Relaxed structures from a DFT study of P substituting for Ni at the coincidence interface of NiAl(110) with Ru(0001)

They can include metastable forms and reference structures, such as a clean host or a free molecule. Learned potentials proposed many of the starting structures, and made any amorphous part.

A periodic cell (Al56Ni55PRu60), relaxed in r2SCAN with the first 31 atoms held:
172
Lattice="0 8.0993 0 -11.4542 -4.0497 0 -1.27 0 22.9982" pbc="T T T"
Ru -9.828 -2.694 18.972
Ru -12.131 -1.323 18.952
Ru -7.493 -1.332 18.971
Ru -9.79 0.001 18.965
Ru -5.289 0.001 19.039
Ru -12.131 1.324 18.952
Ru -7.493 1.334 18.971
Ru -2.93 1.272 18.964
Ru -9.828 2.695 18.972
Ru -5.188 2.766 18.962
Ru -12.036 4.05 19.011
Ru -7.566 4.05 18.987
Ru -5.188 5.334 18.962
Ru -2.93 6.829 18.964
Ru -2.924 4.05 19.089
Al -11.429 -2.161 21.174
Al -8.602 -2.043 21.175
Ni -7.287 0.001 21.225
Ni -4.118 0.001 21.246
Ni -1.669 0.001 21.24
Al -5.777 1.871 21.181
Al -8.602 2.044 21.175
Al -11.429 2.162 21.174
Al -2.874 2.252 21.186
Ni -9.928 4.05 21.223
Ni -4.55 4.05 21.21
Ni -1.196 4.05 21.193
Al -2.874 5.849 21.186
Al -5.777 6.229 21.181
Ni -10.062 0.001 21.402
Ni -7.091 4.05 21.38
Ni -8.784 -2.047 0.233
Ni -5.904 -2.005 0.236
Al -4.461 0.001 0.216
Ni -8.783 2.049 0.233
Ni -5.904 2.007 0.237
Ni -3.044 2.036 0.205
Ni -0.19 2.036 0.205
Al -10.237 4.05 0.196
Al -1.615 4.05 0.219
Ni -3.042 6.066 0.207
Ni -0.191 6.066 0.204
Al -10.221 0.002 0.301
Al -7.345 0 0.28
Al -1.623 0.002 0.3
Al -7.332 4.051 0.257
Al -4.463 4.051 0.313
Ni -8.802 4.05 2.235
Al -10.225 -2.027 2.266
Al -7.36 -2.023 2.271
Ni -8.795 0.001 2.294
Ni -5.915 0.001 2.261
Ni -3.065 0.001 2.276
Ni -0.19 0.001 2.265
Al -10.225 2.028 2.266
Al -7.361 2.024 2.271
Al -4.484 2.023 2.266
Al -1.626 2.027 2.262
Ni -5.927 4.05 2.283
Ni -3.037 4.05 2.284
Ni -0.206 4.05 2.286
Al -4.484 6.078 2.267
Al -1.626 6.074 2.262
Ni -11.66 -2.027 4.299
Ni -8.806 -2.03 4.304
Al -10.229 -0.001 4.316
Al -7.373 -0.001 4.307
Al -4.511 -0.001 4.293
Al -1.638 0 4.285
Ni -11.66 2.025 4.299
Ni -8.805 2.028 4.303
Ni -5.938 2.026 4.287
Ni -3.067 2.025 4.297
Al -10.23 4.049 4.282
Al -7.376 4.049 4.28
Al -4.496 4.049 4.288
Al -1.632 4.049 4.31
Ni -5.938 6.072 4.287
Ni -3.066 6.074 4.297
Al -10.246 -2.027 6.336
Al -7.378 -2.023 6.314
Ni -11.666 -0.002 6.343
Ni -5.954 -0.001 6.329
Ni -3.085 -0.002 6.297
Al -10.246 2.024 6.336
Al -7.379 2.019 6.314
Al -4.52 2.019 6.316
Al -1.647 2.029 6.328
Ni -11.675 4.048 6.296
Ni -8.816 4.048 6.308
Ni -5.942 4.047 6.287
Ni -3.083 4.048 6.321
Al -4.521 6.076 6.315
Al -1.648 6.066 6.328
Ni -8.817 -0.002 6.382
Al -4.517 -0.002 8.323
Al -1.663 -0.003 8.275
Al -10.275 4.049 8.321
Al -7.371 4.047 8.28
Al -4.529 4.046 8.303
Ni -8.805 -2.09 8.36
Ni -11.677 -2.023 8.394
Al -10.212 -0.003 8.386
Al -7.4 -0.003 8.373
Ni -11.676 2.019 8.393
Ni -5.979 1.99 8.364
Ni -3.105 2.037 8.351
Ni -8.807 2.085 8.36
Al -1.672 4.049 8.357
Ni -5.976 6.104 8.364
Ni -3.109 6.057 8.351
Ni -3.061 -0.002 10.231
Ni -5.969 4.042 10.187
Ni -11.667 0 10.339
Al -10.312 -2.376 10.403
Al -7.362 -1.918 10.429
Ni -5.878 -0.002 10.355
Ni -0.594 0.002 10.409
Al -7.367 1.911 10.429
Al -4.563 1.99 10.415
Al -1.762 2.17 10.407
Al -10.316 2.379 10.402
Ni -8.584 4.049 10.374
Ni -3.255 4.049 10.38
Al -1.764 5.929 10.406
Al -4.566 6.103 10.418
P -9.576 0.003 10.896
Ru -8.094 0.002 12.525
Ru -10.488 4.053 12.526
Ru -5.911 -1.356 12.626
Ru -10.539 -1.323 12.623
Ru -3.693 0.006 12.606
Ru -10.538 1.331 12.624
Ru -5.911 1.365 12.626
Ru -3.6 2.711 12.638
Ru -8.24 2.759 12.641
Ru -5.918 4.059 12.636
Ru -1.409 4.055 12.584
Ru -8.24 5.349 12.642
Ru -3.601 5.394 12.641
Ru -1.331 1.301 12.661
Ru -1.331 6.804 12.658
Ru -9.783 -2.686 14.729
Ru -7.486 -1.35 14.741
Ru -12.079 -1.342 14.729
Ru -9.752 0.002 14.747
Ru -5.213 0.004 14.747
Ru -12.08 1.348 14.728
Ru -2.903 1.34 14.724
Ru -7.486 1.356 14.74
Ru -9.782 2.691 14.729
Ru -5.186 2.712 14.731
Ru -7.476 4.054 14.727
Ru -5.185 5.395 14.736
Ru -2.904 6.766 14.722
Ru -12.051 4.051 14.798
Ru -2.917 4.051 14.78
Ru -3.699 0.002 16.839
Ru -10.522 4.05 16.841
Ru -1.389 4.052 16.827
Ru -5.957 -1.354 16.862
Ru -10.549 -1.338 16.88
Ru -8.245 0.001 16.874
Ru -10.549 1.339 16.881
Ru -1.379 1.345 16.884
Ru -5.955 1.357 16.862
Ru -8.258 2.702 16.873
Ru -3.661 2.696 16.879
Ru -5.983 4.049 16.886
Ru -8.258 5.399 16.875
Ru -3.66 5.406 16.88
Ru -1.379 6.757 16.883

A periodic cell (Al56Ni55PRu60), relaxed in r2SCAN with the first 31 atoms held:
172
Lattice="0 8.0993 0 -11.4542 -4.0497 0 -1.27 0 22.9982" pbc="T T T"
Ru -9.828 -2.694 18.972
Ru -12.131 -1.323 18.952
Ru -7.493 -1.332 18.971
Ru -9.79 0.001 18.965
Ru -5.289 0.001 19.039
Ru -12.131 1.324 18.952
Ru -7.493 1.334 18.971
Ru -2.93 1.272 18.964
Ru -9.828 2.695 18.972
Ru -5.188 2.766 18.962
Ru -12.036 4.05 19.011
Ru -7.566 4.05 18.987
Ru -5.188 5.334 18.962
Ru -2.93 6.829 18.964
Ru -2.924 4.05 19.089
Al -11.429 -2.161 21.174
Al -8.602 -2.043 21.175
Ni -7.287 0.001 21.225
Ni -4.118 0.001 21.246
Ni -1.669 0.001 21.24
Al -5.777 1.871 21.181
Al -8.602 2.044 21.175
Al -11.429 2.162 21.174
Al -2.874 2.252 21.186
Ni -9.928 4.05 21.223
Ni -4.55 4.05 21.21
Ni -1.196 4.05 21.193
Al -2.874 5.849 21.186
Al -5.777 6.229 21.181
Ni -10.062 0.001 21.402
Ni -7.091 4.05 21.38
Ni -8.76 -2.046 0.233
Ni -5.877 -2.005 0.235
Al -4.432 0.001 0.216
Ni -8.759 2.049 0.234
Ni -5.877 2.007 0.236
Ni -3.019 2.035 0.205
Ni -0.167 2.037 0.203
Al -1.592 4.05 0.215
Al -10.213 4.05 0.2
Ni -3.018 6.067 0.206
Ni -0.168 6.065 0.202
Al -10.198 0.001 0.299
Al -7.317 0 0.277
Al -1.598 0.002 0.301
Al -7.308 4.051 0.259
Al -4.439 4.051 0.31
Ni -8.754 4.051 2.243
Al -10.183 -2.029 2.264
Al -7.306 -2.024 2.265
Ni -8.745 0.002 2.282
Ni -5.856 0.001 2.258
Ni -3.014 0.001 2.285
Ni -0.149 0.001 2.271
Al -10.183 2.031 2.264
Al -7.305 2.026 2.266
Al -4.434 2.022 2.267
Al -1.581 2.026 2.264
Ni -5.873 4.051 2.285
Ni -2.994 4.05 2.276
Ni -0.168 4.051 2.272
Al -4.434 6.079 2.267
Al -1.581 6.075 2.264
Ni -11.599 -2.018 4.305
Ni -8.729 -2.023 4.28
Al -10.164 -0.001 4.287
Al -7.285 0 4.287
Al -4.432 -0.001 4.305
Al -1.564 0 4.306
Ni -11.599 2.017 4.304
Ni -8.729 2.022 4.28
Ni -5.859 2.028 4.294
Ni -3 2.022 4.301
Al -10.169 4.049 4.293
Al -7.305 4.049 4.282
Al -4.425 4.05 4.291
Al -1.574 4.049 4.295
Ni -5.859 6.072 4.293
Ni -3 6.076 4.301
Al -10.146 -2.029 6.307
Al -7.289 -2.025 6.312
Ni -11.587 -0.002 6.31
Ni -8.707 -0.002 6.294
Ni -5.854 -0.002 6.337
Ni -2.986 -0.002 6.333
Al -10.146 2.026 6.307
Al -7.289 2.022 6.312
Al -4.418 2.016 6.331
Al -1.563 2.024 6.334
Ni -8.723 4.048 6.299
Ni -5.853 4.048 6.293
Ni -2.993 4.048 6.314
Al -4.418 6.08 6.331
Al -1.563 6.071 6.334
Ni -11.582 4.048 6.359
Ni -11.555 -1.968 8.349
Al -10.126 -0.003 8.271
Al -7.293 -0.003 8.335
Ni -11.554 1.963 8.349
Al -10.138 4.048 8.345
Al -7.287 4.048 8.282
Al -4.416 4.046 8.292
Al -1.56 4.049 8.339
Ni -8.725 -2.052 8.359
Al -4.402 -0.001 8.369
Al -1.496 -0.002 8.359
Ni -8.725 2.047 8.359
Ni -5.855 2.001 8.35
Ni -2.962 2.027 8.398
Ni -5.852 6.093 8.35
Ni -2.964 6.068 8.398
Ni -8.779 -0.005 10.237
Ni -5.871 4.044 10.17
Ni -2.872 -0.004 10.31
Al -10.075 -2.182 10.393
Al -7.258 -1.978 10.418
Ni -11.299 0.001 10.373
Ni -5.903 -0.001 10.363
Al -4.48 1.928 10.424
Al -7.262 1.972 10.42
Al -10.073 2.18 10.392
Al -1.604 2.355 10.416
Ni -8.54 4.048 10.364
Ni -3.29 4.049 10.419
Al -1.604 5.746 10.417
Al -4.482 6.166 10.425
P -0.711 0.003 10.853
Ru -10.47 4.052 12.339
Ru -1.42 4.054 12.518
Ru -10.584 -1.268 12.636
Ru -5.959 -1.348 12.629
Ru -8.208 0.006 12.615
Ru -3.759 0.006 12.632
Ru -10.582 1.276 12.637
Ru -5.96 1.356 12.631
Ru -8.277 2.726 12.633
Ru -5.983 4.058 12.625
Ru -8.277 5.382 12.632
Ru -1.408 1.342 12.661
Ru -3.656 2.718 12.657
Ru -3.657 5.386 12.659
Ru -1.409 6.765 12.66
Ru -9.821 -2.699 14.722
Ru -7.515 -1.351 14.738
Ru -12.097 -1.35 14.73
Ru -9.779 0.004 14.722
Ru -2.945 1.344 14.743
Ru -12.097 1.354 14.73
Ru -7.513 1.357 14.741
Ru -9.822 2.704 14.725
Ru -5.221 2.718 14.731
Ru -7.523 4.055 14.72
Ru -5.22 5.389 14.735
Ru -2.945 6.761 14.742
Ru -5.249 0.004 14.762
Ru -12.079 4.051 14.781
Ru -2.934 4.051 14.788
Ru -3.718 0.002 16.849
Ru -10.542 4.051 16.838
Ru -1.397 4.051 16.818
Ru -5.974 -1.357 16.862
Ru -10.563 -1.341 16.878
Ru -8.263 -0.001 16.876
Ru -10.563 1.343 16.88
Ru -1.392 1.343 16.889
Ru -5.972 1.361 16.863
Ru -8.277 2.704 16.862
Ru -3.678 2.699 16.882
Ru -6.001 4.051 16.884
Ru -8.276 5.398 16.863
Ru -3.677 5.404 16.882
Ru -1.392 6.758 16.888

A periodic cell (Al56Ni55PRu60), relaxed in r2SCAN with the first 31 atoms held:
172
Lattice="0 8.0993 0 -11.4542 -4.0497 0 -1.27 0 22.9982" pbc="T T T"
Ru -9.828 -2.694 18.972
Ru -12.131 -1.323 18.952
Ru -7.493 -1.332 18.971
Ru -9.79 0.001 18.965
Ru -5.289 0.001 19.039
Ru -12.131 1.324 18.952
Ru -7.493 1.334 18.971
Ru -2.93 1.272 18.964
Ru -9.828 2.695 18.972
Ru -5.188 2.766 18.962
Ru -12.036 4.05 19.011
Ru -7.566 4.05 18.987
Ru -5.188 5.334 18.962
Ru -2.93 6.829 18.964
Ru -2.924 4.05 19.089
Al -11.429 -2.161 21.174
Al -8.602 -2.043 21.175
Ni -7.287 0.001 21.225
Ni -4.118 0.001 21.246
Ni -1.669 0.001 21.24
Al -5.777 1.871 21.181
Al -8.602 2.044 21.175
Al -11.429 2.162 21.174
Al -2.874 2.252 21.186
Ni -9.928 4.05 21.223
Ni -4.55 4.05 21.21
Ni -1.196 4.05 21.193
Al -2.874 5.849 21.186
Al -5.777 6.229 21.181
Ni -10.062 0.001 21.402
Ni -7.091 4.05 21.38
Ni -8.769 -2.046 0.234
Ni -5.887 -2.005 0.236
Al -4.441 0.001 0.218
Ni -8.768 2.049 0.233
Ni -5.887 2.008 0.236
Ni -3.027 2.036 0.205
Ni -0.174 2.038 0.204
Al -10.221 4.051 0.201
Al -1.599 4.05 0.214
Ni -3.025 6.066 0.206
Ni -0.176 6.066 0.204
Al -10.205 0.002 0.298
Al -7.326 0.001 0.278
Al -1.606 0.003 0.304
Al -7.318 4.052 0.26
Al -4.449 4.051 0.31
Ni -8.773 4.051 2.245
Al -10.198 -2.028 2.263
Al -7.325 -2.024 2.267
Ni -8.761 0.002 2.285
Ni -5.874 0.002 2.261
Ni -3.03 0.002 2.286
Ni -0.166 0.001 2.279
Al -10.198 2.031 2.264
Al -7.324 2.027 2.267
Al -4.449 2.022 2.269
Al -1.598 2.026 2.265
Ni -5.888 4.051 2.284
Ni -3.009 4.051 2.272
Ni -0.183 4.051 2.273
Al -4.448 6.08 2.269
Al -1.598 6.076 2.266
Ni -11.62 -2.026 4.299
Ni -8.757 -2.022 4.291
Al -10.19 0 4.289
Al -7.309 0 4.288
Al -4.448 0 4.309
Al -1.599 0 4.311
Ni -11.62 2.026 4.3
Ni -8.757 2.022 4.29
Ni -5.886 2.027 4.287
Ni -3.019 2.031 4.309
Al -10.187 4.05 4.295
Al -7.332 4.05 4.281
Al -4.451 4.05 4.287
Al -1.591 4.05 4.295
Ni -5.885 6.073 4.286
Ni -3.019 6.068 4.31
Al -10.184 -2.031 6.325
Al -7.312 -2.023 6.312
Ni -11.609 0 6.301
Ni -8.745 -0.001 6.293
Ni -5.88 -0.001 6.328
Al -10.184 2.03 6.325
Al -7.313 2.021 6.311
Al -4.454 2.02 6.319
Al -1.586 2.025 6.338
Ni -11.615 4.049 6.33
Ni -8.752 4.049 6.314
Ni -5.891 4.048 6.286
Ni -3.02 4.049 6.314
Al -4.454 6.078 6.318
Al -1.586 6.073 6.338
Ni -3.017 -0.001 6.382
Ni -8.732 -2.039 8.347
Al -10.173 -0.002 8.274
Al -7.321 -0.001 8.319
Ni -8.732 2.036 8.346
Al -7.319 4.049 8.294
Al -4.473 4.047 8.29
Al -1.567 4.05 8.327
Ni -11.621 -2.027 8.392
Al -4.438 0 8.377
Al -1.616 -0.002 8.37
Ni -11.619 2.024 8.395
Ni -5.867 1.989 8.365
Ni -3.032 2.086 8.367
Al -10.172 4.049 8.351
Ni -3.035 6.011 8.367
Ni -5.864 6.107 8.364
Ni -8.78 -0.002 10.219
Ni -5.908 4.048 10.18
Ni -11.637 4.05 10.334
Al -10.084 -2.162 10.404
Al -7.293 -1.988 10.42
Ni -11.257 0.001 10.402
Ni -5.972 0 10.36
Al -4.501 1.931 10.427
Al -7.296 1.986 10.421
Al -10.083 2.163 10.403
Al -1.526 2.382 10.412
Ni -8.614 4.05 10.37
Ni -3.28 4.049 10.395
Al -1.528 5.72 10.412
Al -4.502 6.166 10.429
P -2.304 0.001 10.843
Ru -3.755 0.006 12.532
Ru -1.4 4.054 12.513
Ru -5.959 -1.356 12.629
Ru -8.193 0.005 12.598
Ru -1.372 1.313 12.636
Ru -5.961 1.362 12.631
Ru -8.284 2.73 12.634
Ru -3.652 2.735 12.648
Ru -10.469 4.053 12.575
Ru -5.958 4.055 12.633
Ru -8.285 5.377 12.634
Ru -1.371 6.79 12.635
Ru -10.574 -1.277 12.651
Ru -10.572 1.286 12.652
Ru -3.652 5.371 12.65
Ru -9.804 -2.689 14.743
Ru -12.098 -1.343 14.743
Ru -7.504 -1.349 14.738
Ru -9.77 0.003 14.729
Ru -12.098 1.346 14.743
Ru -2.927 1.345 14.725
Ru -7.503 1.355 14.74
Ru -9.806 2.694 14.743
Ru -5.208 2.707 14.728
Ru -7.506 4.054 14.721
Ru -5.208 5.398 14.731
Ru -2.927 6.759 14.724
Ru -5.24 0.003 14.764
Ru -12.066 4.052 14.764
Ru -2.924 4.051 14.787
Ru -3.709 0.001 16.831
Ru -10.539 4.051 16.845
Ru -1.398 4.053 16.827
Ru -5.967 -1.356 16.866
Ru -10.558 -1.339 16.875
Ru -8.256 0 16.876
Ru -10.558 1.34 16.876
Ru -1.387 1.342 16.885
Ru -5.966 1.359 16.867
Ru -8.266 2.703 16.863
Ru -3.672 2.696 16.887
Ru -5.993 4.051 16.881
Ru -8.266 5.399 16.865
Ru -3.672 5.405 16.886
Ru -1.387 6.76 16.884

A periodic cell (Al56Ni55PRu60), relaxed in r2SCAN with the first 31 atoms held:
172
Lattice="0 8.0993 0 -11.4542 -4.0497 0 -1.27 0 22.9982" pbc="T T T"
Ru -9.828 -2.694 18.972
Ru -12.131 -1.323 18.952
Ru -7.493 -1.332 18.971
Ru -9.79 0.001 18.965
Ru -5.289 0.001 19.039
Ru -12.131 1.324 18.952
Ru -7.493 1.334 18.971
Ru -2.93 1.272 18.964
Ru -9.828 2.695 18.972
Ru -5.188 2.766 18.962
Ru -12.036 4.05 19.011
Ru -7.566 4.05 18.987
Ru -5.188 5.334 18.962
Ru -2.93 6.829 18.964
Ru -2.924 4.05 19.089
Al -11.429 -2.161 21.174
Al -8.602 -2.043 21.175
Ni -7.287 0.001 21.225
Ni -4.118 0.001 21.246
Ni -1.669 0.001 21.24
Al -5.777 1.871 21.181
Al -8.602 2.044 21.175
Al -11.429 2.162 21.174
Al -2.874 2.252 21.186
Ni -9.928 4.05 21.223
Ni -4.55 4.05 21.21
Ni -1.196 4.05 21.193
Al -2.874 5.849 21.186
Al -5.777 6.229 21.181
Ni -10.062 0.001 21.402
Ni -7.091 4.05 21.38
Ni -8.793 -2.045 0.234
Ni -5.915 -2.005 0.234
Al -4.471 0.001 0.217
Ni -8.792 2.049 0.233
Ni -5.914 2.008 0.235
Ni -3.054 2.036 0.206
Ni -0.198 2.037 0.204
Al -10.245 4.05 0.196
Al -1.627 4.05 0.217
Ni -3.053 6.066 0.206
Ni -0.2 6.066 0.204
Al -10.229 0.003 0.299
Al -7.353 0.001 0.279
Al -1.633 0.002 0.299
Al -7.341 4.051 0.257
Al -4.474 4.051 0.312
Ni -8.818 4.051 2.238
Al -10.245 -2.026 2.265
Al -7.376 -2.023 2.269
Ni -8.812 0.002 2.292
Ni -5.934 0.001 2.261
Ni -3.083 0.002 2.276
Ni -0.207 0.002 2.264
Al -10.244 2.03 2.265
Al -7.376 2.026 2.268
Al -4.506 2.023 2.265
Al -1.643 2.028 2.262
Ni -5.945 4.051 2.283
Ni -3.059 4.051 2.282
Ni -0.226 4.052 2.276
Al -4.506 6.079 2.264
Al -1.644 6.074 2.262
Ni -11.685 -2.035 4.304
Ni -8.828 -2.019 4.295
Al -10.267 0 4.308
Al -7.391 0.001 4.302
Al -4.539 0.001 4.292
Al -1.667 0.001 4.284
Ni -11.684 2.034 4.303
Ni -8.828 2.02 4.294
Ni -5.968 2.029 4.296
Ni -3.099 2.027 4.286
Al -10.25 4.051 4.283
Al -7.407 4.051 4.284
Al -4.527 4.051 4.288
Al -1.655 4.05 4.304
Ni -5.967 6.072 4.294
Ni -3.099 6.074 4.287
Al -10.273 -2.027 6.331
Al -7.42 -2.019 6.328
Ni -8.846 0.001 6.329
Ni -5.983 0 6.341
Ni -3.129 -0.001 6.295
Al -10.273 2.027 6.33
Al -7.42 2.019 6.328
Al -4.549 2.023 6.318
Al -1.69 2.027 6.309
Ni -8.846 4.05 6.307
Ni -5.986 4.05 6.291
Ni -3.117 4.05 6.304
Ni -11.702 4.05 6.308
Al -4.549 6.077 6.317
Al -1.69 6.073 6.309
Ni -11.709 0.001 6.363
Ni -11.747 -2.082 8.348
Al -10.341 -0.001 8.346
Al -4.55 0.001 8.345
Al -1.718 -0.001 8.273
Ni -11.744 2.082 8.349
Al -7.433 4.05 8.283
Al -4.566 4.049 8.29
Al -10.286 4.051 8.34
Al -1.708 4.051 8.348
Ni -8.884 -2.026 8.397
Al -7.443 0 8.365
Ni -8.886 2.026 8.394
Ni -5.996 2.002 8.353
Ni -3.12 2.053 8.364
Ni -3.123 6.046 8.363
Ni -5.993 6.096 8.352
Ni -3.065 0.001 10.249
Ni -6.005 4.049 10.172
Ni -8.983 0 10.299
Al -10.248 -2.345 10.421
Al -7.384 -1.928 10.427
Ni -5.966 0.001 10.366
Al -7.387 1.928 10.427
Al -4.606 1.981 10.42
Al -1.777 2.185 10.391
Al -10.249 2.348 10.421
Ni -12.008 4.052 10.376
Ni -8.586 4.051 10.398
Ni -3.331 4.051 10.376
Al -1.778 5.918 10.389
Al -4.605 6.12 10.421
P -11.17 0.001 10.816
Ru -1.397 4.054 12.349
Ru -10.468 4.052 12.517
Ru -5.92 -1.347 12.631
Ru -8.114 0.003 12.614
Ru -3.676 0.004 12.625
Ru -1.323 1.292 12.641
Ru -5.921 1.353 12.633
Ru -8.235 2.745 12.649
Ru -3.599 2.703 12.635
Ru -5.9 4.056 12.627
Ru -8.236 5.362 12.649
Ru -3.599 5.402 12.638
Ru -1.323 6.814 12.638
Ru -10.496 -1.311 12.662
Ru -10.495 1.314 12.661
Ru -12.065 -1.344 14.717
Ru -5.199 0.003 14.747
Ru -12.064 1.349 14.715
Ru -2.887 1.348 14.717
Ru -5.172 2.712 14.728
Ru -7.465 4.053 14.724
Ru -5.172 5.393 14.732
Ru -2.887 6.756 14.716
Ru -9.771 -2.701 14.762
Ru -7.475 -1.354 14.75
Ru -9.736 0.003 14.751
Ru -7.474 1.359 14.751
Ru -9.772 2.705 14.762
Ru -12.039 4.05 14.785
Ru -2.897 4.05 14.769
Ru -3.688 0.002 16.832
Ru -1.377 4.052 16.806
Ru -5.946 -1.356 16.862
Ru -10.544 -1.338 16.881
Ru -8.236 0 16.879
Ru -10.545 1.339 16.882
Ru -1.374 1.346 16.887
Ru -5.944 1.358 16.862
Ru -8.247 2.703 16.87
Ru -3.652 2.7 16.881
Ru -5.975 4.049 16.884
Ru -10.524 4.051 16.851
Ru -8.247 5.398 16.872
Ru -3.651 5.401 16.881
Ru -1.374 6.755 16.887

A periodic cell (Al56Ni55PRu60), relaxed in r2SCAN with the first 31 atoms held:
172
Lattice="0 8.0993 0 -11.4542 -4.0497 0 -1.27 0 22.9982" pbc="T T T"
Ru -9.828 -2.694 18.972
Ru -12.131 -1.323 18.952
Ru -7.493 -1.332 18.971
Ru -9.79 0.001 18.965
Ru -5.289 0.001 19.039
Ru -12.131 1.324 18.952
Ru -7.493 1.334 18.971
Ru -2.93 1.272 18.964
Ru -9.828 2.695 18.972
Ru -5.188 2.766 18.962
Ru -12.036 4.05 19.011
Ru -7.566 4.05 18.987
Ru -5.188 5.334 18.962
Ru -2.93 6.829 18.964
Ru -2.924 4.05 19.089
Al -11.429 -2.161 21.174
Al -8.602 -2.043 21.175
Ni -7.287 0.001 21.225
Ni -4.118 0.001 21.246
Ni -1.669 0.001 21.24
Al -5.777 1.871 21.181
Al -8.602 2.044 21.175
Al -11.429 2.162 21.174
Al -2.874 2.252 21.186
Ni -9.928 4.05 21.223
Ni -4.55 4.05 21.21
Ni -1.196 4.05 21.193
Al -2.874 5.849 21.186
Al -5.777 6.229 21.181
Ni -10.062 0.001 21.402
Ni -7.091 4.05 21.38
Ni -8.761 -2.045 0.231
Ni -5.884 -2.003 0.234
Al -4.439 0.002 0.214
Ni -8.759 2.049 0.231
Ni -5.883 2.009 0.235
Ni -3.026 2.037 0.203
Ni -0.169 2.037 0.203
Al -10.212 4.051 0.198
Al -1.596 4.051 0.215
Ni -3.023 6.067 0.204
Ni -0.171 6.067 0.201
Al -10.2 0.004 0.297
Al -7.321 0.002 0.275
Al -1.602 0.004 0.3
Al -7.312 4.053 0.258
Al -4.447 4.054 0.309
Ni -8.752 4.054 2.243
Al -10.18 -2.026 2.26
Al -7.315 -2.022 2.27
Ni -8.744 0.005 2.278
Ni -5.871 0.004 2.256
Ni -3.032 0.005 2.278
Ni -0.147 0.005 2.266
Al -10.18 2.034 2.26
Al -7.314 2.03 2.271
Al -4.448 2.026 2.267
Al -1.591 2.03 2.255
Ni -5.886 4.054 2.289
Ni -3.013 4.054 2.274
Ni -0.168 4.054 2.27
Al -4.447 6.082 2.266
Al -1.591 6.078 2.255
Ni -11.604 -2.026 4.278
Ni -8.734 -2.006 4.298
Al -10.177 0.004 4.28
Al -7.291 0.004 4.294
Al -4.451 0.004 4.299
Al -1.581 0.004 4.279
Ni -11.604 2.034 4.277
Ni -8.734 2.013 4.297
Ni -5.875 2.035 4.298
Ni -3.016 2.028 4.295
Al -10.155 4.053 4.286
Al -7.322 4.053 4.298
Al -4.444 4.053 4.301
Al -1.583 4.053 4.275
Ni -5.875 6.072 4.297
Ni -3.016 6.08 4.294
Al -10.178 -2.025 6.3
Al -7.298 -2.019 6.328
Ni -11.622 0.003 6.276
Ni -8.737 0.003 6.301
Ni -5.856 0.002 6.346
Ni -2.998 0.002 6.303
Al -10.178 2.032 6.299
Al -7.298 2.026 6.327
Al -4.433 2.026 6.329
Al -1.563 2.026 6.318
Ni -11.59 4.053 6.286
Ni -5.887 4.053 6.322
Ni -2.973 4.053 6.295
Al -4.433 6.08 6.328
Al -1.562 6.079 6.318
Ni -8.733 4.053 6.355
Al -10.217 0.003 8.24
Al -4.378 4.052 8.245
Ni -8.767 -1.977 8.323
Al -7.312 0.005 8.332
Al -4.372 0.006 8.349
Al -1.545 0.002 8.279
Ni -8.767 1.987 8.323
Al -10.175 4.055 8.337
Ni -11.569 -2.029 8.391
Ni -11.565 2.037 8.393
Ni -5.883 2.007 8.378
Ni -2.958 2.038 8.365
Al -7.345 4.055 8.392
Al -1.547 4.055 8.357
Ni -5.879 6.102 8.379
Ni -2.961 6.068 8.362
Ni -5.684 4.066 10.14
Ni -9.016 0.007 10.244
Ni -2.782 0.009 10.323
Al -10.066 -2.301 10.428
Al -7.311 -1.698 10.412
Ni -11.43 0.005 10.356
Ni -5.688 0.005 10.352
Al -7.311 1.707 10.413
Al -4.413 1.956 10.408
Al -1.553 2.221 10.404
Al -10.068 2.312 10.43
Ni -11.762 4.056 10.355
Ni -3.14 4.055 10.374
Al -1.554 5.891 10.4
Al -4.404 6.161 10.411
P -7.646 4.053 10.993
Ru -1.423 4.054 12.536
Ru -8.306 -2.644 12.611
Ru -10.591 -1.269 12.614
Ru -5.936 -1.327 12.634
Ru -8.217 0.002 12.621
Ru -3.731 0.006 12.602
Ru -10.589 1.276 12.614
Ru -5.938 1.331 12.637
Ru -1.386 1.281 12.642
Ru -8.305 2.649 12.612
Ru -3.653 2.728 12.646
Ru -10.565 4.053 12.614
Ru -3.654 5.378 12.649
Ru -1.386 6.824 12.64
Ru -5.945 4.052 12.668
Ru -9.814 -2.694 14.744
Ru -7.504 -1.351 14.745
Ru -12.104 -1.343 14.713
Ru -9.78 0.002 14.733
Ru -12.103 1.347 14.712
Ru -2.933 1.344 14.725
Ru -7.505 1.354 14.748
Ru -9.815 2.699 14.744
Ru -5.215 2.705 14.745
Ru -5.216 5.399 14.746
Ru -2.933 6.76 14.722
Ru -5.23 0.002 14.767
Ru -12.069 4.051 14.784
Ru -7.522 4.052 14.751
Ru -2.932 4.051 14.784
Ru -3.708 0.001 16.839
Ru -1.397 4.052 16.819
Ru -5.968 -1.355 16.874
Ru -10.565 -1.337 16.869
Ru -8.258 -0.001 16.872
Ru -10.564 1.338 16.871
Ru -1.391 1.346 16.88
Ru -5.967 1.356 16.873
Ru -8.272 2.7 16.87
Ru -3.673 2.698 16.88
Ru -10.542 4.05 16.863
Ru -5.997 4.05 16.893
Ru -8.272 5.4 16.871
Ru -3.671 5.404 16.88
Ru -1.392 6.755 16.879
